Relaxed structures: Immm RbO(001) on Pnma CaZrO3(001)

2 cells of RbO(001) on 1 of CaZrO3(001), with [010] along [100]; the film is strained by −3.1% and −3.4% in the plane and +2.5% along its normal. The learned potential PET-MAD placed the film on the substrate, for up to three pairs of terminations. DFT then relaxed up to 6 Å on each side of the interface, with the rest of the substrate held and the rest of the film rigid, and the same atoms of each slab alone.

The interface (14 Ca, 66 O, 24 Rb and 14 Zr atoms), relaxed in r2SCAN+rVV10:
118
Lattice="5.7655 0 0 0 7.9986 0 0 0 56" pbc="T T F"
O 2.029 0.068 6.967
O 2.03 3.935 6.969
O 5.543 6.001 7.157
Ca 3.173 6.002 7.475
Ca 3.115 2.001 7.689
O 5.495 2.001 7.756
Zr 0.277 4.067 7.795
Zr 0.278 7.933 7.794
O 4.092 4.366 8.897
O 4.093 7.634 8.898
O 1.03 4.343 9.6
O 1.03 7.654 9.599
O 2.599 2 9.922
Zr 2.924 0.001 10.528
Zr 2.924 3.998 10.529
Ca 5.446 5.999 10.512
Ca 0.325 2 10.686
O 3.122 5.999 11.141
O 4.588 0.486 11.684
O 4.587 3.514 11.684
O 1.732 0.454 12.248
O 1.732 3.545 12.248
O 0.239 5.999 12.747
Zr 0 0 13.345
Ca 3.185 2 13.27
Zr 0 3.999 13.345
Ca 2.581 5.999 13.42
O 5.527 2 13.942
O 4.034 4.454 14.441
O 4.034 7.544 14.441
O 1.151 4.454 15.034
O 1.151 7.544 15.034
O 2.644 2 15.533
Zr 2.883 0 16.131
Zr 2.883 3.999 16.131
Ca 5.464 5.999 16.056
Ca 0.302 2 16.206
O 3.122 5.999 16.728
O 4.615 0.454 17.227
O 4.615 3.545 17.227
O 1.732 0.454 17.82
O 1.732 3.545 17.82
O 0.239 5.999 18.319
Ca 3.185 2 18.842
Zr 0 0 18.917
Zr 0 3.999 18.917
Ca 2.581 5.999 18.992
O 5.527 2 19.514
O 4.034 4.454 20.013
O 4.034 7.544 20.013
O 1.177 4.479 20.595
O 1.177 7.519 20.595
O 2.659 2 21.133
Ca 5.45 5.999 21.581
Zr 2.859 0 21.729
Ca 0.333 2 21.748
Zr 2.859 4 21.729
O 3.18 5.999 22.346
O 4.735 0.361 22.678
O 4.735 3.639 22.679
O 1.687 0.36 23.379
O 1.687 3.64 23.379
Zr 5.52 0.068 24.472
Zr 5.52 3.932 24.472
O 0.27 5.999 24.493
Ca 2.651 5.999 24.565
Ca 2.593 2 24.784
O 0.24 2 25.123
O 3.783 4.07 25.343
O 3.783 7.929 25.343
Rb 4.607 2.01 27.934
Rb 4.522 6.009 27.928
O 5.455 4.022 29.503
O 5.455 7.997 29.503
O 3.972 0.013 29.604
O 3.972 4.008 29.604
Rb 1.834 0.028 31.211
Rb 1.834 4.03 31.211
Rb 4.742 2.012 31.333
Rb 4.743 6.012 31.335
O 1.108 2.032 33.073
O 2.598 2.033 33.067
O 1.107 6.031 33.076
O 2.597 6.032 33.068
Rb 1.853 0.034 34.823
Rb 1.853 4.033 34.823
Rb 4.737 2.033 34.891
Rb 4.737 6.032 34.891
O 3.987 0.011 36.657
O 5.49 0.058 36.658
O 3.987 4.01 36.657
O 5.49 4.057 36.658
Rb 4.736 2.033 38.425
Rb 4.736 6.033 38.425
Rb 1.854 0.033 38.493
Rb 1.854 4.032 38.493
O 1.104 2.011 40.259
O 2.608 2.057 40.26
O 1.104 6.01 40.259
O 2.608 6.057 40.26
Rb 1.853 0.034 42.027
Rb 1.853 4.033 42.027
Rb 4.737 2.033 42.095
Rb 4.737 6.032 42.095
O 3.984 0.03 43.84
O 5.486 0.032 43.846
O 3.984 4.03 43.84
O 5.486 4.032 43.846
Rb 1.851 0.025 45.607
Rb 1.851 4.024 45.607
Rb 4.729 2.03 45.679
Rb 4.729 6.029 45.679
O 1.094 2.025 47.371
O 2.601 2.025 47.383
O 1.094 6.024 47.371
O 2.601 6.024 47.383
Rb 1.835 0.028 48.995
Rb 1.835 4.027 48.995

The strained slab of Immm RbO(001) alone (24 O and 24 Rb atoms), relaxed in r2SCAN+rVV10:
48
Lattice="5.7655 0 0 0 7.9986 0 0 0 34.56" pbc="T T F"
Rb 4.706 2.047 6.78
Rb 4.706 6.046 6.78
O 5.462 0.047 8.349
O 5.462 4.046 8.35
O 3.961 0.047 8.354
O 3.961 4.046 8.356
Rb 1.83 0.048 10.042
Rb 1.829 4.047 10.042
Rb 4.715 2.046 10.156
Rb 4.714 6.046 10.156
O 1.085 2.048 11.89
O 2.579 2.049 11.888
O 1.085 6.048 11.89
O 2.579 6.048 11.888
Rb 1.832 0.05 13.646
Rb 1.832 4.049 13.646
Rb 4.716 2.049 13.714
Rb 4.716 6.048 13.714
O 3.966 0.027 15.48
O 5.47 0.074 15.482
O 3.966 4.027 15.48
O 5.47 4.073 15.482
Rb 4.715 2.05 17.248
Rb 4.715 6.049 17.248
Rb 1.833 0.049 17.316
Rb 1.833 4.049 17.316
O 1.083 2.027 19.082
O 2.587 2.073 19.084
O 1.083 6.026 19.082
O 2.587 6.073 19.084
Rb 1.832 0.05 20.85
Rb 1.832 4.049 20.85
Rb 4.716 2.049 20.918
Rb 4.716 6.048 20.918
O 3.964 0.047 22.664
O 5.465 0.048 22.669
O 3.964 4.046 22.664
O 5.465 4.048 22.669
Rb 1.83 0.041 24.431
Rb 1.83 4.04 24.431
Rb 4.708 2.046 24.503
Rb 4.708 6.045 24.503
O 1.073 2.041 26.194
O 2.58 2.041 26.206
O 1.073 6.04 26.194
O 2.58 6.04 26.206
Rb 1.814 0.044 27.818
Rb 1.814 4.043 27.818
